Relaxed crystal structures

Ni12Pd12Si24C (Pm), no spin, relaxed in r2SCAN:
{"group": "Pm", "cell": {"a": 7.921, "b": 10.329, "c": 7.993, "beta": 84.5}, "sites": [["C", "1a", 0.2984, 0, 0.3074], ["Ni", "1a", 0.1451, 0, 0.1283], ["Ni", "1a", 0.6518, 0, 0.646], ["Pd", "1a", 0.3517, 0, 0.8414], ["Pd", "1a", 0.8471, 0, 0.3465], ["Si", "1a", 0.5318, 0, 0.3705], ["Si", "1a", 0.0341, 0, 0.8725], ["Si", "1a", 0.6415, 0, 0.9333], ["Si", "1a", 0.1159, 0, 0.4604], ["Ni", "2c", 0.158, 0.3329, 0.1491], ["Ni", "2c", 0.6641, 0.3362, 0.6563], ["Pd", "2c", 0.3506, 0.3339, 0.8476], ["Pd", "2c", 0.8527, 0.3333, 0.3459], ["Si", "2c", 0.5487, 0.3393, 0.3871], ["Si", "2c", 0.0392, 0.3358, 0.8818], ["Si", "2c", 0.6403, 0.3351, 0.9403], ["Si", "2c", 0.1443, 0.3361, 0.4354], ["Ni", "2c", 0.8396, 0.1698, 0.8464], ["Ni", "2c", 0.3568, 0.1846, 0.3604], ["Pd", "2c", 0.6512, 0.1659, 0.1488], ["Pd", "2c", 0.1479, 0.1714, 0.6565], ["Si", "2c", 0.4629, 0.1713, 0.625], ["Si", "2c", 0.9587, 0.1693, 0.1132], ["Si", "2c", 0.3512, 0.1646, 0.0702], ["Si", "2c", 0.8565, 0.1679, 0.5617], ["Ni", "1b", 0.8409, 0.5, 0.8484], ["Ni", "1b", 0.3466, 0.5, 0.3522], ["Pd", "1b", 0.6523, 0.5, 0.1556], ["Pd", "1b", 0.1523, 0.5, 0.6535], ["Si", "1b", 0.4633, 0.5, 0.6242], ["Si", "1b", 0.9617, 0.5, 0.1189], ["Si", "1b", 0.3573, 0.5, 0.0664], ["Si", "1b", 0.8637, 0.5, 0.5629]]}

NaNi16Pd16Si32 (Cm), no spin, relaxed in r2SCAN:
{"group": "Im", "cell": {"a": 10.806, "b": 13.706, "c": 11.897, "beta": 90.23}, "sites": [["Na", "2a", 0.1369, 0, 0.4329], ["Ni", "2a", 0.0072, 0, 0.167], ["Ni", "2a", 0.5026, 0, 0.1508], ["Ni", "2a", -0.0077, 0, 0.6394], ["Ni", "2a", 0.5024, 0, 0.6573], ["Pd", "2a", 0.2532, 0, 0.1041], ["Pd", "2a", 0.7495, 0, 0.089], ["Pd", "2a", 0.2522, 0, 0.6202], ["Pd", "2a", 0.7431, 0, 0.5995], ["Si", "2a", 0.905, 0, 0.4589], ["Si", "2a", 0.5729, 0, 0.4683], ["Si", "2a", 0.0819, 0, 0.9817], ["Si", "2a", 0.5853, 0, 0.9462], ["Si", "2a", 0.3545, 0, 0.2954], ["Si", "2a", 0.8383, 0, 0.2717], ["Si", "2a", 0.355, 0, 0.7941], ["Si", "2a", 0.8518, 0, 0.7867], ["Ni", "4b", 0.5026, 0.1195, 0.3488], ["Ni", "4b", 0.9833, 0.1322, 0.3415], ["Ni", "4b", 0.4959, 0.1249, 0.8363], ["Ni", "4b", 0.9973, 0.1084, 0.8633], ["Pd", "4b", 0.2635, 0.1518, 0.3915], ["Pd", "4b", 0.7456, 0.1289, 0.4029], ["Pd", "4b", 0.2445, 0.1235, 0.8995], ["Pd", "4b", 0.7516, 0.1305, 0.8967], ["Si", "4b", 0.4176, 0.1134, 0.0252], ["Si", "4b", 0.9194, 0.1247, 0.0472], ["Si", "4b", 0.4136, 0.1235, 0.5416], ["Si", "4b", 0.9293, 0.1491, 0.5482], ["Si", "4b", 0.1443, 0.1281, 0.2162], ["Si", "4b", 0.6532, 0.1208, 0.2127], ["Si", "4b", 0.116, 0.1285, 0.7041], ["Si", "4b", 0.6497, 0.1273, 0.7095], ["Ni", "4b", 0.0008, 0.253, 0.1546], ["Ni", "4b", 0.5076, 0.2227, 0.1404], ["Pd", "4b", 0.2519, 0.2482, 0.1], ["Pd", "4b", 0.7499, 0.2509, 0.1013], ["Si", "4b", 0.0837, 0.2535, 0.4514], ["Si", "4b", 0.5781, 0.2521, 0.461], ["Si", "4b", 0.3942, 0.2603, 0.2902], ["Si", "4b", 0.8462, 0.2546, 0.2859]]}
